Relaxed structures from a DFT study of trisilylamine adsorbed on bare Pt(111)

They can include metastable forms and reference structures, such as a clean host or a free molecule. Learned potentials proposed many of the starting structures, and made any amorphous part.

A slab (H9NPt64Si3), relaxed in r2SCAN+rVV10 with the first 32 atoms held:
77
Lattice="11.1024 0 0 -5.5512 9.615 0 0 0 28" pbc="T T F"
Pt 0 1.603 5
Pt 2.776 1.603 5
Pt 5.551 1.603 5
Pt 8.327 1.603 5
Pt -1.388 4.006 5
Pt 1.388 4.006 5
Pt 4.163 4.006 5
Pt 6.939 4.006 5
Pt -2.776 6.41 5
Pt 0 6.41 5
Pt 2.776 6.41 5
Pt 5.551 6.41 5
Pt -4.163 8.814 5
Pt -1.388 8.814 5
Pt 1.388 8.814 5
Pt 4.163 8.814 5
Pt 1.388 0.801 7.266
Pt 4.163 0.801 7.266
Pt 6.939 0.801 7.266
Pt 9.715 0.801 7.266
Pt 0 3.205 7.266
Pt 2.776 3.205 7.266
Pt 5.551 3.205 7.266
Pt 8.327 3.205 7.266
Pt -1.388 5.609 7.266
Pt 1.388 5.609 7.266
Pt 4.163 5.609 7.266
Pt 6.939 5.609 7.266
Pt -2.776 8.012 7.266
Pt 0 8.012 7.266
Pt 2.776 8.012 7.266
Pt 5.551 8.012 7.266
Pt 0 0 9.47
Pt 4.157 2.4 9.504
Pt 6.945 2.4 9.504
Pt 0 4.772 9.528
Pt 5.551 4.814 9.504
Pt -1.418 7.229 9.528
Pt 1.418 7.229 9.528
Pt 2.807 0.012 9.555
Pt 8.296 0.012 9.554
Pt 1.414 2.424 9.554
Pt 9.688 2.424 9.554
Pt -2.752 4.821 9.56
Pt 2.752 4.821 9.56
Pt 4.159 7.178 9.555
Pt 6.943 7.178 9.555
Pt 0 9.587 9.559
Pt 0 1.567 11.742
Pt 5.551 1.644 11.749
Pt 4.199 3.985 11.749
Pt 6.903 3.985 11.749
Pt 0 6.41 11.67
Pt -4.194 8.831 11.742
Pt 4.194 8.831 11.742
Pt 2.762 1.595 11.927
Pt 8.34 1.595 11.927
Pt 5.551 6.425 11.927
Pt -1.38 3.966 12.031
Pt 1.38 3.966 12.031
Pt -2.807 6.437 12.031
Pt 2.807 6.437 12.031
Pt -1.427 8.827 12.031
Pt 1.427 8.827 12.031
H 3.424 0.465 13.048
H 7.678 0.465 13.048
H 2.114 2.734 13.048
H 8.988 2.734 13.048
H 4.241 6.417 13.048
H 6.861 6.416 13.048
Si -1.533 5.525 13.714
Si 1.533 5.525 13.714
Si 0 8.18 13.714
N 0 6.41 14.036
H -2.12 5.186 15.035
H 2.12 5.185 15.035
H 0 8.858 15.035

A slab (H9NPt64Si3), relaxed in r2SCAN+rVV10 with the first 32 atoms held:
77
Lattice="11.1024 0 0 -5.5512 9.615 0 0 0 28" pbc="T T F"
Pt 0 1.603 5
Pt 2.776 1.603 5
Pt 5.551 1.603 5
Pt 8.327 1.603 5
Pt -1.388 4.006 5
Pt 1.388 4.006 5
Pt 4.163 4.006 5
Pt 6.939 4.006 5
Pt -2.776 6.41 5
Pt 0 6.41 5
Pt 2.776 6.41 5
Pt 5.551 6.41 5
Pt -4.163 8.814 5
Pt -1.388 8.814 5
Pt 1.388 8.814 5
Pt 4.163 8.814 5
Pt 1.388 0.801 7.266
Pt 4.163 0.801 7.266
Pt 6.939 0.801 7.266
Pt 9.715 0.801 7.266
Pt 0 3.205 7.266
Pt 2.776 3.205 7.266
Pt 5.551 3.205 7.266
Pt 8.327 3.205 7.266
Pt -1.388 5.609 7.266
Pt 1.388 5.609 7.266
Pt 4.163 5.609 7.266
Pt 6.939 5.609 7.266
Pt -2.776 8.012 7.266
Pt 0 8.012 7.266
Pt 2.776 8.012 7.266
Pt 5.551 8.012 7.266
Pt 5.588 0.02 9.53
Pt 1.377 2.392 9.498
Pt 4.184 2.396 9.527
Pt 9.722 2.384 9.505
Pt 0.003 4.8 9.487
Pt 2.795 4.803 9.507
Pt 5.562 4.812 9.53
Pt -1.405 7.178 9.514
Pt 1.385 7.232 9.528
Pt 4.17 7.216 9.509
Pt -2.791 9.611 9.508
Pt 2.764 9.602 9.548
Pt 6.928 2.426 9.569
Pt 8.307 4.821 9.555
Pt -4.144 7.233 9.585
Pt 5.551 9.586 9.569
Pt 2.763 1.661 11.749
Pt -1.368 8.8 11.686
Pt 8.349 1.622 11.769
Pt -1.348 3.981 11.776
Pt 1.396 4.007 11.788
Pt 4.137 4.025 11.844
Pt 0.047 6.345 11.774
Pt 2.781 6.372 11.786
Pt 5.521 6.428 11.775
Pt -0.014 1.614 11.868
Pt 6.981 4.018 11.915
Pt 4.143 8.804 11.863
Pt 5.518 1.587 11.99
Pt -2.703 6.408 12.029
Pt -4.151 8.842 12.027
Pt 1.363 8.776 12.032
H 5.554 3.245 12.802
H 0.66 0.479 13
H 7.591 5.197 13.024
H 2.837 8.633 12.993
Si -2.72 8.042 13.744
Si -0.101 9.583 13.717
N -1.42 8.835 14.613
H 6.288 0.472 14.846
H -3.58 7.539 14.85
Si -1.346 8.933 16.371
H 4.239 0.737 16.796
H -2.55 8.272 16.923
H -0.127 8.251 16.867

A slab (H9NPt64Si3), relaxed in rev-vdW-DF2 with the first 32 atoms held:
77
Lattice="11.1835 0 0 -5.5917 9.6852 0 0 0 28.2044" pbc="T T F"
Pt 0 1.615 5.037
Pt 2.796 1.615 5.037
Pt 5.591 1.615 5.037
Pt 8.388 1.615 5.037
Pt -1.398 4.035 5.037
Pt 1.398 4.035 5.037
Pt 4.193 4.035 5.037
Pt 6.99 4.035 5.037
Pt -2.796 6.457 5.037
Pt 0 6.457 5.037
Pt 2.796 6.457 5.037
Pt 5.592 6.457 5.037
Pt -4.193 8.878 5.037
Pt -1.398 8.878 5.037
Pt 1.398 8.878 5.037
Pt 4.193 8.878 5.037
Pt 1.398 0.807 7.319
Pt 4.193 0.807 7.319
Pt 6.99 0.807 7.319
Pt 9.786 0.807 7.319
Pt 0 3.228 7.319
Pt 2.796 3.228 7.319
Pt 5.592 3.228 7.319
Pt 8.388 3.228 7.319
Pt -1.398 5.65 7.319
Pt 1.398 5.65 7.319
Pt 4.193 5.65 7.319
Pt 6.99 5.65 7.319
Pt -2.796 8.07 7.319
Pt 0 8.07 7.319
Pt 2.796 8.07 7.319
Pt 5.592 8.07 7.319
Pt 0 0 9.542
Pt 2.824 0.011 9.622
Pt 8.36 0.011 9.622
Pt 1.421 2.44 9.622
Pt 4.187 2.417 9.573
Pt 6.997 2.417 9.573
Pt 9.762 2.44 9.622
Pt 0 4.806 9.591
Pt -2.775 4.855 9.627
Pt 2.775 4.855 9.627
Pt 5.592 4.851 9.573
Pt 4.19 7.234 9.623
Pt 6.994 7.234 9.623
Pt -1.429 7.282 9.591
Pt 1.429 7.282 9.591
Pt 0 9.661 9.627
Pt 0 6.457 11.739
Pt 0 1.579 11.831
Pt 5.592 1.657 11.837
Pt 4.231 4.014 11.837
Pt 6.952 4.014 11.837
Pt -4.225 8.896 11.831
Pt 4.224 8.896 11.831
Pt 2.785 1.608 12.008
Pt 8.399 1.608 12.007
Pt 5.592 6.469 12.008
Pt -1.39 3.997 12.105
Pt 1.39 3.997 12.105
Pt -2.826 6.483 12.105
Pt 2.825 6.483 12.105
Pt -1.436 8.89 12.105
Pt 1.436 8.89 12.105
H 3.438 0.455 13.136
H 7.745 0.455 13.136
H 2.113 2.75 13.136
H 9.07 2.751 13.136
H 4.266 6.48 13.136
H 6.917 6.479 13.136
Si -1.544 5.565 13.803
Si 1.544 5.565 13.804
Si 0 8.24 13.804
N 0 6.457 14.118
H -2.128 5.228 15.137
H 2.127 5.228 15.137
H 0 8.914 15.137

A slab (H9NPt64Si3), relaxed in vdW-DF2 with the first 32 atoms held:
77
Lattice="11.6431 0 0 -5.8215 10.0832 0 0 0 29.3636" pbc="T T F"
Pt 0 1.681 5.243
Pt 2.911 1.681 5.243
Pt 5.821 1.681 5.243
Pt 8.732 1.681 5.243
Pt -1.456 4.201 5.243
Pt 1.456 4.201 5.243
Pt 4.366 4.201 5.243
Pt 7.277 4.201 5.243
Pt -2.911 6.722 5.243
Pt 0 6.722 5.243
Pt 2.911 6.722 5.243
Pt 5.821 6.722 5.243
Pt -4.366 9.243 5.243
Pt -1.456 9.243 5.243
Pt 1.456 9.243 5.243
Pt 4.366 9.243 5.243
Pt 1.456 0.84 7.62
Pt 4.366 0.84 7.62
Pt 7.277 0.84 7.62
Pt 10.188 0.84 7.62
Pt 0 3.361 7.62
Pt 2.911 3.361 7.62
Pt 5.821 3.361 7.62
Pt 8.732 3.361 7.62
Pt -1.456 5.882 7.62
Pt 1.456 5.882 7.62
Pt 4.366 5.882 7.62
Pt 7.277 5.882 7.62
Pt -2.911 8.402 7.62
Pt 0 8.402 7.62
Pt 2.911 8.402 7.62
Pt 5.821 8.402 7.62
Pt 0 0 9.924
Pt 2.957 0.019 10.038
Pt 8.686 0.019 10.038
Pt 4.355 2.514 9.959
Pt 7.288 2.514 9.959
Pt 1.495 2.552 10.038
Pt 10.148 2.552 10.038
Pt 0 4.979 9.97
Pt -2.869 5.066 10.032
Pt 2.869 5.066 10.032
Pt 5.821 5.055 9.959
Pt 4.359 7.513 10.038
Pt 7.284 7.513 10.038
Pt -1.51 7.594 9.971
Pt 1.51 7.594 9.971
Pt 0 10.035 10.032
Pt 0 6.722 12.106
Pt 0 1.657 12.293
Pt 5.821 1.719 12.289
Pt 4.399 4.182 12.289
Pt 7.243 4.182 12.288
Pt -4.386 9.255 12.293
Pt 4.386 9.255 12.293
Pt 2.889 1.668 12.554
Pt 8.753 1.668 12.554
Pt 5.821 6.746 12.554
Pt -1.434 4.176 12.751
Pt 1.434 4.176 12.751
Pt -2.923 6.753 12.751
Pt 2.922 6.753 12.751
Pt -1.489 9.237 12.751
Pt 1.488 9.237 12.751
H 3.591 0.495 13.667
H 8.052 0.495 13.667
H 2.224 2.863 13.667
H 9.418 2.863 13.667
H 4.454 6.726 13.667
H 7.188 6.725 13.667
Si -1.554 5.825 14.426
Si 1.553 5.825 14.426
Si 0 8.516 14.426
N 0 6.722 14.704
H -2.117 5.5 15.76
H 2.116 5.499 15.76
H 0 9.166 15.76
